Relaxed structures from a DFT study of interstitial C in GaAl7N8 (Cm)

They can include metastable forms and reference structures, such as a clean host or a free molecule. Learned potentials proposed many of the starting structures, and made any amorphous part.

A periodic cell (Al28CGa4N32, charge +4), relaxed in HSE06:
65
Lattice="-5.0094 -6.2314 -5.3961 5.0094 -6.2314 5.3961 -5.0098 -6.2314 5.3975" pbc="T T T"
Al -5.117 -7.601 -2.581
N -4.306 -9.346 -2.223
Al -2.293 -9.346 -1.795
N -4.39 -6.175 -1.768
Al -2.491 -6.208 -1.813
Al -2.503 -3.115 -1.841
N -6.953 -9.346 -0.009
N -1.891 -9.346 0.013
Al 0.025 -9.347 0.027
N -1.935 -6.216 0.01
N -1.919 -3.115 -0.018
Ga -5.088 -9.347 0.226
Al -7.5 -10.928 0.91
N -4.382 -10.944 0.886
Al -2.492 -10.897 0.918
N 0.629 -10.89 0.937
Al -2.492 -7.796 0.919
N 0.628 -7.804 0.937
N -4.382 -7.749 0.886
Al -2.506 -4.666 0.907
N 0.693 -4.299 1.121
N 0.692 -1.929 1.12
C 0.765 -3.114 1.801
N -6.852 -13.999 2.723
Al -4.954 -14.023 2.699
N -1.923 -14.008 2.718
N -6.889 -10.904 2.688
Al -5.005 -10.922 2.679
N -1.89 -10.903 2.697
Al -0.002 -10.873 2.716
Al -5.005 -7.771 2.679
N -1.89 -7.791 2.696
Al -0.002 -7.819 2.716
N -1.923 -4.684 2.718
Al -0.107 -4.86 2.815
N -4.388 -9.346 3.519
N 0.637 -9.346 3.548
N -4.414 -15.578 3.624
Al -2.522 -15.578 3.6
N -4.372 -12.438 3.572
Al -2.494 -12.424 3.611
Al -2.476 -9.347 3.582
N -4.371 -6.256 3.573
Al -2.492 -6.268 3.611
N 0.621 -6.286 3.628
Al 2.52 -6.254 3.583
Al -5.112 -9.347 5.17
Ga -5.087 -18.491 5.281
Ga -5.088 -12.667 5.28
N -1.9 -12.453 5.402
Al 0.016 -12.433 5.412
N -1.905 -9.347 5.384
Ga 0.049 -9.347 5.375
Al 0.016 -6.26 5.411
N -1.9 -6.24 5.402
N 3.074 -6.246 5.407
Al -2.491 -13.996 6.306
Al -2.31 -10.898 6.313
N 0.625 -10.929 6.327
Al -2.31 -7.795 6.313
N 0.625 -7.764 6.326
Al 2.503 -7.796 6.303
N -1.88 -14.02 8.084
N -1.843 -10.925 8.119
Al 0.056 -10.902 8.096

A periodic cell (Al28CGa4N32, charge +3, net moment 1 μB), relaxed in HSE06:
65
Lattice="-5.0094 -6.2314 -5.3961 5.0094 -6.2314 5.3961 -5.0098 -6.2314 5.3975" pbc="T T T"
Al -5.113 -7.646 -2.606
N -4.311 -9.346 -2.151
Al -2.348 -9.346 -1.817
N -4.401 -6.193 -1.778
Al -2.494 -6.213 -1.812
Al -2.501 -3.115 -1.835
N -6.953 -9.346 -0.009
N -1.895 -9.346 0.002
Al 0.015 -9.347 0.016
N -1.936 -6.213 0.01
N -1.927 -3.115 -0.013
Ga -5.066 -9.347 0.149
Al -7.498 -10.928 0.909
N -4.384 -10.938 0.884
Al -2.489 -10.897 0.908
N 0.627 -10.893 0.93
N -4.384 -7.755 0.884
Al -2.489 -7.796 0.908
N 0.626 -7.8 0.93
Al -2.508 -4.666 0.91
N 0.691 -4.356 1.093
N 0.691 -1.875 1.093
C 0.98 -3.115 1.806
N -6.848 -13.99 2.728
Al -4.962 -14.017 2.706
N -1.93 -14.008 2.72
N -6.893 -10.904 2.691
Al -5.006 -10.911 2.68
N -1.893 -10.9 2.691
Al -0.001 -10.881 2.711
Al -5.006 -7.783 2.68
N -1.893 -7.792 2.691
Al -0.001 -7.812 2.712
N -1.931 -4.684 2.72
Al -0.104 -4.815 2.79
N -4.399 -9.347 3.547
N 0.636 -9.347 3.545
N -4.412 -15.578 3.619
Al -2.525 -15.578 3.601
N -4.371 -12.43 3.577
Al -2.49 -12.424 3.614
Al -2.482 -9.346 3.584
N -4.372 -6.263 3.577
Al -2.49 -6.269 3.614
N 0.608 -6.269 3.618
Al 2.515 -6.248 3.584
Al -5.108 -9.346 5.228
Ga -5.067 -18.551 5.312
Ga -5.067 -12.605 5.313
N -1.902 -12.447 5.407
Al 0.008 -12.435 5.409
N -1.897 -9.346 5.37
Ga 0.043 -9.346 5.38
Al 0.008 -6.258 5.409
N -1.902 -6.245 5.407
N 3.073 -6.248 5.406
Al -2.489 -13.996 6.305
Al -2.362 -10.88 6.323
N 0.626 -10.933 6.328
Al -2.362 -7.812 6.323
N 0.626 -7.759 6.328
Al 2.501 -7.795 6.306
N -1.884 -14.02 8.087
N -1.838 -10.935 8.124
Al 0.047 -10.908 8.102

A periodic cell (Al28CGa4N32, charge +2), relaxed in HSE06:
65
Lattice="-5.0094 -6.2314 -5.3961 5.0094 -6.2314 5.3961 -5.0098 -6.2314 5.3975" pbc="T T T"
Ga -5.037 -6.288 -5.336
Al -5.053 -7.831 -2.589
Al -7.534 -9.371 -1.761
N -4.383 -9.395 -1.776
Al -2.485 -9.431 -1.681
N -4.414 -6.274 -1.748
Al -2.521 -6.282 -1.75
Al -2.491 -3.128 -1.734
N -6.545 -11.975 -0.27
Al -4.441 -12.464 0.027
Al 0.009 -9.366 0.036
N -6.958 -9.323 0.042
N -1.956 -6.267 0.044
Ga -0.008 -6.272 0.042
Al -0.03 -3.192 0.03
N -1.91 -3.149 0.033
N -2.031 -12.495 0.05
Ga -4.999 -9.371 0.061
N -1.872 -9.388 0.077
Al -4.994 -6.265 0.053
Al -2.489 -7.839 0.926
Al -2.515 -4.687 0.892
N -4.325 -10.923 1.001
Al -2.436 -10.89 1.015
N 0.596 -10.923 0.973
N 0.621 -7.858 0.966
N -4.376 -7.787 0.974
N 0.624 -4.684 0.96
N 0.505 -1.667 1.002
Al -7.61 -10.647 1.102
Al -5.003 -7.85 2.739
N -1.889 -7.824 2.745
Al 0.024 -7.828 2.742
N -1.897 -4.661 2.675
Al 0.018 -4.705 2.732
N -6.916 -14.103 2.818
Al -5.005 -14.054 2.754
N -1.917 -14.055 2.773
N -6.904 -10.941 2.759
Al -4.988 -10.942 2.757
N -1.884 -10.931 2.789
Al -0.004 -10.946 2.788
Al -2.583 -6.23 3.307
N -4.415 -15.614 3.644
N -4.397 -12.499 3.607
N 0.626 -9.379 3.609
N -4.402 -6.266 3.618
N 0.667 -6.268 3.589
Al 2.564 -6.273 3.576
Al -2.501 -12.494 3.654
N -4.415 -9.383 3.652
Al -2.52 -9.38 3.656
N -1.886 -12.504 5.438
Ga -0.007 -9.376 5.444
N -1.962 -9.433 5.456
C -2.05 -6.63 5.687
Al -2.5 -14.006 6.339
Al -2.497 -11.005 6.339
N 0.611 -10.965 6.362
Al 2.548 -7.872 6.386
N 0.634 -7.8 6.371
Al -2.702 -8.209 6.596
N -1.88 -14.068 8.126
N -1.888 -10.936 8.134
Al -0.004 -10.914 8.133

A periodic cell (Al28CGa4N32, charge +1, net moment 1 μB), relaxed in HSE06:
65
Lattice="-5.0094 -6.2314 -5.3961 5.0094 -6.2314 5.3961 -5.0098 -6.2314 5.3975" pbc="T T T"
Al -5.028 -7.79 -2.689
N -4.389 -9.309 -1.761
Al -2.479 -9.339 -1.759
N -4.448 -6.22 -1.825
Al -2.567 -6.226 -1.836
Ga -0.176 -6.459 -0.171
Al -0.172 -2.86 -0.173
N -6.93 -12.456 0.029
N -1.962 -12.448 0.035
Ga -0.016 -12.42 0.023
Al -0.002 -9.358 0.029
N -6.982 -9.331 0.024
N -1.907 -9.333 0.039
N -2.076 -6.257 -0.017
Al -4.971 -6.24 -0.02
N -2.018 -3.057 -0.015
Al -5.031 -12.469 0.071
Ga -5.04 -9.32 0.064
C 0.257 -4.649 0.478
Al -7.523 -10.897 0.922
N -4.417 -10.922 0.939
Al -2.523 -10.887 0.927
N 0.606 -10.863 0.941
Al -2.543 -7.806 0.939
N 0.589 -7.807 0.925
N -4.416 -7.739 0.933
Al -2.528 -4.655 0.897
N 0.584 -1.576 0.919
N 1.05 -4.705 1.417
N -6.931 -14.02 2.711
Al -5.029 -14.044 2.686
N -1.909 -14.014 2.716
N -6.926 -10.896 2.719
Al -5.028 -10.892 2.711
N -1.931 -10.887 2.72
Al -0.036 -10.892 2.703
N -1.908 -7.78 2.718
Al -0.018 -7.767 2.711
Al -5.028 -7.732 2.677
N -1.89 -4.658 2.704
Al -0.039 -4.665 2.993
N -4.395 -12.484 3.508
N -4.433 -9.293 3.543
N 0.59 -9.335 3.539
N -4.398 -15.551 3.633
Al -2.513 -15.546 3.618
Al -2.491 -12.451 3.612
Al -2.523 -9.334 3.61
Al 2.465 -9.327 3.563
N -4.367 -6.233 3.596
Al -2.489 -6.239 3.622
Al 2.502 -6.214 3.634
N 0.584 -6.252 3.685
N -1.87 -12.459 5.405
N -1.939 -9.34 5.409
Ga 0.019 -9.312 5.372
Al -2.52 -13.985 6.31
N 0.568 -10.92 6.335
Al -2.524 -7.795 6.311
N 0.589 -7.762 6.336
Al 2.463 -7.752 6.335
Al -2.113 -10.904 6.398
N -1.921 -13.987 8.107
N -1.779 -10.896 8.223
Al 0.079 -10.892 8.172

A periodic cell (Al28CGa4N32), relaxed in HSE06:
65
Lattice="-5.0094 -6.2314 -5.3961 5.0094 -6.2314 5.3961 -5.0098 -6.2314 5.3975" pbc="T T T"
Al -5.038 -7.744 -2.651
N -4.371 -9.326 -1.86
Al -2.471 -9.327 -1.832
N -4.408 -6.183 -1.791
Al -2.504 -6.168 -1.797
Al -2.395 -3.094 -1.814
N -6.935 -9.327 -0.017
Ga -4.989 -9.326 -0.019
N -1.899 -9.325 -0.028
N -1.95 -6.188 -0.036
N -1.793 -3.093 -0.012
Al -2.497 -10.909 0.822
Al -2.499 -7.739 0.815
Al -7.484 -10.876 0.879
N -4.386 -10.925 0.886
N 0.648 -10.837 0.884
N 0.649 -7.815 0.882
N -4.388 -7.725 0.883
Al -2.405 -4.629 0.905
N 0.519 -4.747 0.989
N 0.524 -1.449 0.984
N -1.86 -10.933 2.581
N -1.858 -7.705 2.566
Al -4.966 -13.99 2.691
N -1.905 -14.002 2.736
N -6.88 -10.894 2.667
Al -4.993 -10.89 2.67
Al 0.045 -10.87 2.666
Al -4.994 -7.759 2.668
Al 0.046 -7.778 2.663
Al -0.031 -4.677 2.748
N -1.908 -4.646 2.735
N -6.87 -13.957 2.754
Al -2.516 -9.314 3.231
N -4.363 -12.426 3.55
N -4.383 -9.323 3.508
N 0.733 -9.325 3.498
N -4.362 -6.225 3.549
N -4.415 -15.557 3.587
Al -2.517 -15.556 3.596
Al -2.476 -12.418 3.582
Al 2.506 -6.253 3.605
Al -2.475 -6.23 3.579
N 0.602 -6.238 3.609
C -1.714 -9.305 4.963
Ga -5.027 -18.633 5.369
Al -4.999 -15.558 5.38
Ga -5.03 -12.482 5.369
N -1.896 -12.404 5.402
Al 0.024 -12.403 5.401
Al -4.759 -9.33 5.417
Ga 0.199 -9.323 5.371
N -1.894 -6.25 5.4
Al 0.026 -6.247 5.403
N 3.063 -6.229 5.366
N -2.725 -9.337 5.795
Al -2.474 -14.009 6.276
N 0.698 -10.92 6.329
Al 2.606 -7.789 6.304
N 0.703 -7.729 6.33
Al -2.629 -11.063 6.486
Al -2.626 -7.596 6.479
N -1.871 -13.988 8.064
Al 0.043 -10.893 8.088
N -1.86 -10.93 8.156

A periodic cell (Al28CGa4N32, charge -1, net moment 1 μB), relaxed in HSE06:
65
Lattice="-5.0094 -6.2314 -5.3961 5.0094 -6.2314 5.3961 -5.0098 -6.2314 5.3975" pbc="T T T"
Al -5.034 -7.735 -2.656
N -4.371 -9.327 -1.87
Al -2.467 -9.327 -1.872
N -4.412 -6.176 -1.788
Al -2.506 -6.173 -1.815
Al -2.391 -3.094 -1.804
N -1.908 -9.325 -0.054
N -1.96 -6.196 -0.053
N -6.913 -12.448 0.006
N -6.939 -9.325 -0.016
Ga -4.994 -9.326 -0.027
Ga -0.031 -6.266 -0.03
N -1.782 -3.094 -0.009
Al -2.508 -10.902 0.812
Al -2.512 -7.746 0.801
Al -7.492 -10.871 0.887
N -4.397 -10.927 0.878
N 0.639 -10.826 0.891
N 0.641 -7.825 0.887
N -4.4 -7.723 0.877
Al -2.389 -4.633 0.907
N 0.488 -4.782 0.998
N 0.506 -1.417 0.987
N -1.868 -7.704 2.537
N -1.87 -10.931 2.557
Al -4.963 -13.986 2.683
N -1.901 -13.999 2.748
N -6.865 -13.947 2.733
N -6.871 -10.889 2.67
Al -4.981 -10.882 2.672
Al 0.031 -10.861 2.678
Al -4.983 -7.766 2.673
Al 0.03 -7.785 2.674
Al -0.034 -4.686 2.748
N -1.908 -4.649 2.747
Al -2.476 -9.312 3.299
N -4.37 -9.324 3.518
N 0.745 -9.322 3.495
N -4.417 -15.556 3.586
Al -2.518 -15.556 3.595
N -4.361 -12.425 3.551
Al -2.471 -12.407 3.583
Al 2.504 -6.252 3.596
N -4.36 -6.226 3.551
Al -2.471 -6.243 3.581
N 0.598 -6.244 3.614
C -1.672 -9.279 4.988
Ga -5.033 -18.621 5.37
Al -5.009 -15.557 5.377
N -1.904 -12.428 5.404
Al 0.015 -12.385 5.404
Al -4.713 -9.332 5.445
Ga 0.177 -9.32 5.379
Al 0.014 -6.266 5.408
N 3.057 -6.223 5.356
N -2.759 -9.353 5.87
Al -2.481 -14.012 6.283
N 0.725 -10.926 6.339
Al 2.625 -7.786 6.307
N 0.736 -7.719 6.343
Al -2.63 -11.04 6.448
Al -2.61 -7.642 6.42
N -1.864 -13.992 8.068
N -1.857 -10.944 8.144
Al 0.045 -10.897 8.081

A periodic cell (Al28CGa4N32, charge -2), relaxed in HSE06:
65
Lattice="-5.0094 -6.2314 -5.3961 5.0094 -6.2314 5.3961 -5.0098 -6.2314 5.3975" pbc="T T T"
Al -5.044 -7.812 -2.724
Al -2.535 -9.399 -1.858
N -4.455 -6.221 -1.883
Al -2.575 -6.244 -1.866
N -4.455 -9.307 -1.765
N -2.122 -6.31 -0.084
Ga -0.143 -6.303 -0.103
N -2.03 -3.02 -0.082
Al -0.123 -3.041 -0.088
N -7.015 -9.305 0.045
Ga -5.075 -9.32 0.036
N -1.954 -9.35 -0.012
Al -0.048 -9.34 -0.015
Al -4.906 -6.222 -0.039
N -6.967 -12.472 0.057
Al -5.071 -12.476 0.058
C 0.021 -4.674 0.813
Al -7.561 -10.891 0.9
N -4.453 -10.924 0.932
Al -2.559 -10.895 0.874
N 0.563 -10.87 0.888
N -4.434 -7.752 0.934
Al -2.562 -7.813 0.89
N 0.563 -7.819 0.891
Al -2.2 -4.667 0.925
N 0.569 -1.579 0.887
N 1.279 -4.806 1.609
N -6.952 -14.041 2.675
Al -5.046 -14.039 2.687
N -1.925 -14.014 2.667
N -6.944 -10.894 2.693
Al -5.038 -10.897 2.719
N -1.945 -10.89 2.669
Al -0.049 -10.895 2.659
N -1.932 -7.789 2.679
Al -0.042 -7.757 2.679
Al -5.06 -7.746 2.683
N -2.029 -4.657 2.848
Al -0.081 -4.674 2.783
N -4.401 -12.487 3.494
N -4.447 -9.303 3.538
N 0.578 -9.342 3.492
Al 2.458 -9.304 3.538
Al 2.386 -6.126 3.47
N -4.397 -15.518 3.626
Al -2.53 -15.526 3.635
Al -2.5 -12.453 3.581
Al -2.54 -9.341 3.581
N -4.365 -6.273 3.587
Al -2.5 -6.259 3.642
N 0.475 -6.278 3.7
N -1.803 -12.466 5.329
N -1.9 -9.334 5.348
Ga 0.068 -9.347 5.361
N 2.985 -6.205 5.353
Ga 4.932 -6.222 5.365
Al -2.555 -13.922 6.283
N 0.675 -10.924 6.301
Al -2.548 -7.833 6.287
N 0.571 -7.765 6.329
Al 2.448 -7.753 6.27
Al -2.133 -10.908 6.375
N -1.955 -13.962 8.068
Al 0.195 -10.895 8.129
N -1.626 -10.883 8.231

A periodic cell (Al28CGa4N32, net moment 2 μB), relaxed in HSE06:
65
Lattice="-5.0094 -6.2314 -5.3961 5.0094 -6.2314 5.3961 -5.0098 -6.2314 5.3975" pbc="T T T"
Al -5.025 -7.754 -2.676
N -4.372 -9.328 -1.869
Al -2.469 -9.327 -1.839
N -4.418 -6.185 -1.807
Al -2.511 -6.157 -1.792
Al -2.394 -3.095 -1.844
N -6.915 -12.44 0.006
N -6.944 -9.326 -0.022
Ga -4.996 -9.325 -0.028
N -1.902 -9.326 -0.035
N -1.955 -6.18 -0.028
N -1.859 -3.095 -0.012
Al -2.501 -10.902 0.82
Al -2.504 -7.747 0.81
Al -7.495 -10.866 0.884
N -4.39 -10.923 0.88
N 0.634 -10.846 0.882
N 0.638 -7.807 0.879
N -4.393 -7.725 0.88
N 0.535 -4.696 0.944
Al -2.443 -4.644 0.919
N 0.55 -1.502 0.938
N -1.88 -10.919 2.58
N -1.877 -7.721 2.559
Al -4.988 -13.99 2.69
N -1.897 -14.003 2.731
N -6.869 -10.889 2.668
Al -4.982 -10.893 2.668
Al 0.023 -10.871 2.661
Al -4.983 -7.76 2.669
Al 0.024 -7.776 2.657
Al -0.024 -4.67 2.725
N -1.904 -4.649 2.728
N -6.887 -13.929 2.776
Al -2.512 -9.314 3.291
N 0.754 -9.323 3.443
N -4.362 -12.43 3.544
N -4.361 -6.222 3.54
N -4.422 -15.557 3.579
Al -2.522 -15.558 3.59
Al -2.473 -12.416 3.582
N -4.387 -9.327 3.567
Al 2.499 -6.268 3.621
Al -2.472 -6.238 3.582
N 0.591 -6.236 3.596
C -1.633 -9.243 4.969
Ga 0.268 -9.317 5.307
Ga -5.022 -18.647 5.361
Al -5.006 -15.558 5.374
Ga -5.032 -12.473 5.36
N -1.906 -12.434 5.401
Al 0.005 -12.404 5.389
Al -4.926 -9.329 5.414
Al 0.005 -6.248 5.396
N 3.064 -6.239 5.381
N -2.355 -9.357 6.057
Al -2.482 -14.018 6.278
N 0.669 -10.913 6.319
Al 2.575 -7.775 6.32
N 0.685 -7.731 6.328
Al -2.614 -11.089 6.48
Al -2.593 -7.598 6.451
N -1.86 -13.992 8.066
Al 0.018 -10.893 8.086
N -1.88 -10.963 8.188

A periodic cell (Al28CGa4N32, charge +4), relaxed in DD-RSH-CAM:
65
Lattice="-5.0094 -6.2314 -5.3961 5.0094 -6.2314 5.3961 -5.0098 -6.2314 5.3975" pbc="T T T"
Al -5.117 -7.605 -2.583
N -4.304 -9.346 -2.231
Al -2.287 -9.346 -1.797
N -4.394 -6.179 -1.771
Al -2.494 -6.21 -1.815
Al -2.503 -3.115 -1.843
N -6.958 -9.346 -0.006
N -1.891 -9.346 0.012
N -1.939 -6.219 0.008
N -1.921 -3.115 -0.018
Ga -5.093 -9.347 0.238
Al -7.503 -10.929 0.911
N -4.384 -10.946 0.894
Al -2.495 -10.897 0.919
N 0.627 -10.888 0.938
Al -2.495 -7.796 0.92
N 0.627 -7.806 0.938
N -4.385 -7.748 0.894
Al -2.507 -4.669 0.906
N 0.694 -4.292 1.125
N 0.693 -1.937 1.125
C 0.768 -3.115 1.802
N -6.847 -14.001 2.721
Al -4.95 -14.022 2.695
N -1.922 -14.006 2.718
N -6.89 -10.906 2.688
Al -5.006 -10.924 2.684
N -1.89 -10.901 2.697
Al -0.002 -10.872 2.716
Al -5.006 -7.769 2.685
N -1.891 -7.792 2.697
Al -0.002 -7.82 2.716
N -1.922 -4.685 2.718
Al -0.108 -4.856 2.813
N -4.393 -9.346 3.526
N 0.639 -9.346 3.543
N -4.414 -15.578 3.622
Al -2.522 -15.578 3.601
N -4.37 -12.44 3.57
Al -2.493 -12.423 3.612
Al -2.478 -9.347 3.584
N -4.368 -6.254 3.57
Al -2.492 -6.269 3.611
N 0.617 -6.282 3.625
Al 2.517 -6.251 3.581
Al -5.115 -9.347 5.176
Ga -5.091 -18.483 5.275
Ga -5.091 -12.675 5.274
Al -4.982 -15.579 5.424
N -1.899 -12.452 5.404
Al 0.019 -12.435 5.413
N -1.9 -9.347 5.385
Ga 0.055 -9.346 5.372
Al 0.019 -6.258 5.412
N -1.9 -6.241 5.404
N 3.07 -6.243 5.405
Al -2.495 -13.995 6.307
Al -2.305 -10.896 6.312
N 0.626 -10.93 6.325
Al -2.304 -7.798 6.312
N 0.626 -7.762 6.324
Al 2.502 -7.793 6.303
N -1.881 -14.019 8.085
N -1.837 -10.923 8.117
Al 0.06 -10.903 8.092

A periodic cell (Al28CGa4N32, charge +3, net moment 1 μB), relaxed in DD-RSH-CAM:
65
Lattice="-5.0094 -6.2314 -5.3961 5.0094 -6.2314 5.3961 -5.0098 -6.2314 5.3975" pbc="T T T"
Al -5.112 -7.651 -2.608
N -4.308 -9.347 -2.158
Al -2.345 -9.346 -1.819
N -4.405 -6.197 -1.781
Al -2.497 -6.215 -1.814
Al -2.501 -3.115 -1.836
N -6.955 -9.346 -0.007
N -1.895 -9.346 0
N -1.939 -6.215 0.008
N -1.927 -3.115 -0.014
Ga -5.068 -9.347 0.159
Al -7.5 -10.928 0.91
N -4.385 -10.94 0.891
Al -2.491 -10.896 0.909
N 0.626 -10.89 0.931
N -4.385 -7.753 0.89
Al -2.492 -7.796 0.91
N 0.626 -7.804 0.931
Al -2.509 -4.668 0.91
N 0.694 -4.349 1.097
N 0.694 -1.881 1.097
C 0.988 -3.115 1.807
N -6.845 -13.991 2.726
Al -4.96 -14.017 2.703
N -1.929 -14.008 2.719
N -6.894 -10.905 2.692
Al -5.007 -10.912 2.685
N -1.893 -10.899 2.692
Al -0.002 -10.881 2.711
Al -5.007 -7.781 2.685
N -1.893 -7.794 2.692
Al -0.001 -7.812 2.711
N -1.929 -4.685 2.719
Al -0.103 -4.811 2.788
N 0.637 -9.347 3.542
N -4.412 -15.578 3.618
Al -2.525 -15.578 3.601
N -4.369 -12.432 3.574
Al -2.489 -12.424 3.613
N -4.403 -9.347 3.553
Al -2.484 -9.346 3.586
N -4.37 -6.261 3.574
Al -2.489 -6.269 3.613
N 0.604 -6.265 3.616
Al 2.512 -6.246 3.583
Al -5.109 -9.347 5.235
Ga -5.069 -18.543 5.308
Ga -5.069 -12.612 5.308
Al -4.994 -15.578 5.413
N -1.902 -12.447 5.408
Al 0.009 -12.437 5.409
N -1.895 -9.346 5.372
Ga 0.046 -9.347 5.378
Al 0.009 -6.256 5.41
N -1.902 -6.246 5.408
N 3.07 -6.246 5.404
Al -2.491 -13.996 6.306
Al -2.36 -10.88 6.322
N 0.627 -10.935 6.326
Al -2.36 -7.813 6.322
N 0.627 -7.757 6.326
Al 2.5 -7.793 6.306
N -1.885 -14.019 8.088
N -1.836 -10.933 8.123
Al 0.049 -10.908 8.099

A periodic cell (Al28CGa4N32, charge +2), relaxed in DD-RSH-CAM:
65
Lattice="-5.0094 -6.2314 -5.3961 5.0094 -6.2314 5.3961 -5.0098 -6.2314 5.3975" pbc="T T T"
Ga -5.033 -6.286 -5.337
Al -5.052 -7.832 -2.59
N -4.382 -9.395 -1.778
Al -2.523 -6.281 -1.751
Al -2.484 -9.432 -1.681
N -4.416 -6.273 -1.749
Al -2.49 -3.125 -1.732
N -6.552 -11.981 -0.265
Al -4.435 -12.466 0.028
Al 0.008 -9.364 0.037
N -6.961 -9.321 0.044
N -1.959 -6.266 0.042
Ga -0.008 -6.272 0.041
Al -0.03 -3.191 0.031
N -1.909 -3.148 0.034
N -2.03 -12.495 0.052
Ga -4.998 -9.374 0.06
N -1.873 -9.388 0.076
Al -4.994 -6.266 0.054
Al -2.491 -7.838 0.923
Al -2.515 -4.687 0.891
N -4.321 -10.927 1.001
Al -2.436 -10.889 1.015
N 0.597 -10.918 0.976
N 0.621 -7.858 0.968
N -4.377 -7.787 0.974
N 0.623 -4.683 0.962
N 0.508 -1.67 1.004
Al -7.613 -10.638 1.105
Al -5.004 -7.851 2.738
N -1.89 -7.822 2.742
Al 0.024 -7.827 2.742
N -1.898 -4.663 2.674
Al 0.018 -4.705 2.733
N -6.918 -14.105 2.816
Al -5.005 -14.053 2.753
N -1.915 -14.056 2.774
N -6.905 -10.937 2.758
Al -4.987 -10.943 2.755
N -1.884 -10.93 2.789
Al -0.005 -10.943 2.789
Al -2.585 -6.229 3.299
N -4.416 -15.613 3.644
Al -2.526 -15.603 3.636
N -4.396 -12.499 3.604
N 0.627 -9.377 3.608
N -4.401 -6.266 3.613
N 0.669 -6.267 3.592
Al 2.563 -6.272 3.578
Al -2.5 -12.495 3.653
N -4.416 -9.385 3.651
Al -2.521 -9.38 3.657
N -1.888 -12.504 5.439
Ga -0.006 -9.376 5.445
N -1.965 -9.435 5.458
C -2.048 -6.634 5.687
Al -2.501 -14.006 6.339
Al -2.498 -11.006 6.338
N 0.611 -10.967 6.363
Al 2.549 -7.872 6.387
N 0.638 -7.799 6.373
Al -2.704 -8.216 6.598
N -1.88 -14.065 8.126
N -1.888 -10.937 8.134
Al -0.004 -10.914 8.133

A periodic cell (Al28CGa4N32, charge +1, net moment 1 μB), relaxed in DD-RSH-CAM:
65
Lattice="-5.0094 -6.2314 -5.3961 5.0094 -6.2314 5.3961 -5.0098 -6.2314 5.3975" pbc="T T T"
Al -5.029 -7.791 -2.689
N -4.389 -9.311 -1.763
Al -2.478 -9.339 -1.76
N -4.448 -6.221 -1.824
Al -2.568 -6.226 -1.835
Ga -0.174 -6.463 -0.17
Al -0.173 -2.857 -0.174
N -6.931 -12.457 0.029
N -1.963 -12.447 0.035
Ga -0.014 -12.418 0.023
Al -0.002 -9.36 0.03
N -6.982 -9.331 0.023
N -1.908 -9.334 0.039
N -2.076 -6.258 -0.017
Al -4.971 -6.24 -0.019
N -2.018 -3.056 -0.016
Al -5.031 -12.469 0.072
Ga -5.037 -9.319 0.064
C 0.261 -4.643 0.479
Al -7.524 -10.896 0.922
N -4.417 -10.924 0.941
Al -2.524 -10.888 0.928
N 0.606 -10.861 0.943
Al -2.544 -7.804 0.938
N 0.59 -7.813 0.927
N -4.415 -7.736 0.934
Al -2.529 -4.656 0.897
N 0.584 -1.576 0.919
N 1.05 -4.702 1.419
N -6.931 -14.02 2.711
Al -5.027 -14.043 2.685
N -1.909 -14.015 2.716
N -6.927 -10.896 2.719
Al -5.029 -10.893 2.712
N -1.93 -10.887 2.72
Al -0.034 -10.892 2.704
N -1.908 -7.78 2.718
Al -0.019 -7.769 2.711
Al -5.026 -7.732 2.676
N -1.89 -4.658 2.706
Al -0.039 -4.666 2.994
N -4.394 -12.485 3.507
N -4.435 -9.292 3.543
N 0.591 -9.335 3.538
N -4.4 -15.551 3.632
Al -2.514 -15.546 3.618
Al -2.491 -12.451 3.611
Al -2.524 -9.334 3.611
Al 2.465 -9.326 3.562
N -4.368 -6.232 3.593
Al -2.49 -6.24 3.621
Al 2.502 -6.214 3.634
N 0.584 -6.251 3.686
N -1.869 -12.46 5.406
N -1.938 -9.341 5.41
Ga 0.022 -9.311 5.373
Al -2.52 -13.988 6.31
N 0.569 -10.922 6.336
Al -2.525 -7.796 6.311
N 0.59 -7.759 6.337
Al 2.462 -7.751 6.335
Al -2.115 -10.905 6.395
N -1.921 -13.986 8.108
N -1.779 -10.897 8.219
Al 0.076 -10.893 8.17

A periodic cell (Al28CGa4N32), relaxed in DD-RSH-CAM:
65
Lattice="-5.0094 -6.2314 -5.3961 5.0094 -6.2314 5.3961 -5.0098 -6.2314 5.3975" pbc="T T T"
Al -5.036 -7.747 -2.651
N -4.368 -9.326 -1.86
Al -2.47 -9.327 -1.83
N -4.409 -6.183 -1.792
Al -2.503 -6.168 -1.794
Al -2.395 -3.094 -1.815
N -6.936 -9.326 -0.017
Ga -4.989 -9.326 -0.021
N -1.9 -9.325 -0.024
N -1.947 -6.188 -0.036
N -1.798 -3.094 -0.009
Al -2.5 -10.914 0.822
Al -2.502 -7.734 0.816
Al -7.49 -10.87 0.882
N -4.389 -10.925 0.885
N 0.644 -10.837 0.885
N 0.644 -7.815 0.885
N -4.39 -7.726 0.885
Al -2.409 -4.635 0.908
N 0.52 -4.745 0.989
N 0.524 -1.448 0.988
N -1.86 -10.931 2.577
N -1.86 -7.709 2.565
Al -4.967 -13.989 2.692
N -1.903 -14.002 2.737
N -6.877 -10.894 2.667
Al -4.99 -10.894 2.668
Al 0.046 -10.868 2.666
Al -4.992 -7.755 2.668
Al 0.045 -7.781 2.664
Al -0.029 -4.673 2.745
N -1.904 -4.647 2.736
N -6.873 -13.955 2.752
Al -2.519 -9.316 3.231
N -4.362 -12.427 3.549
N -4.388 -9.324 3.506
N 0.736 -9.325 3.496
N -4.362 -6.223 3.549
N -4.415 -15.557 3.585
Al -2.517 -15.556 3.596
Al -2.477 -12.417 3.581
Al 2.507 -6.252 3.607
Al -2.477 -6.231 3.577
N 0.601 -6.237 3.606
C -1.711 -9.309 4.959
Ga -5.025 -18.634 5.369
Al -4.997 -15.557 5.38
Ga -5.027 -12.482 5.368
N -1.896 -12.41 5.405
Al 0.027 -12.404 5.402
Al -4.749 -9.328 5.42
Ga 0.212 -9.323 5.369
N -1.895 -6.244 5.403
Al 0.028 -6.248 5.403
N 3.064 -6.23 5.366
N -2.718 -9.336 5.789
Al -2.48 -14.014 6.278
N 0.697 -10.921 6.331
Al 2.602 -7.784 6.306
N 0.701 -7.728 6.333
Al -2.629 -11.058 6.482
Al -2.628 -7.599 6.477
N -1.869 -13.988 8.065
Al 0.042 -10.894 8.088
N -1.864 -10.93 8.153
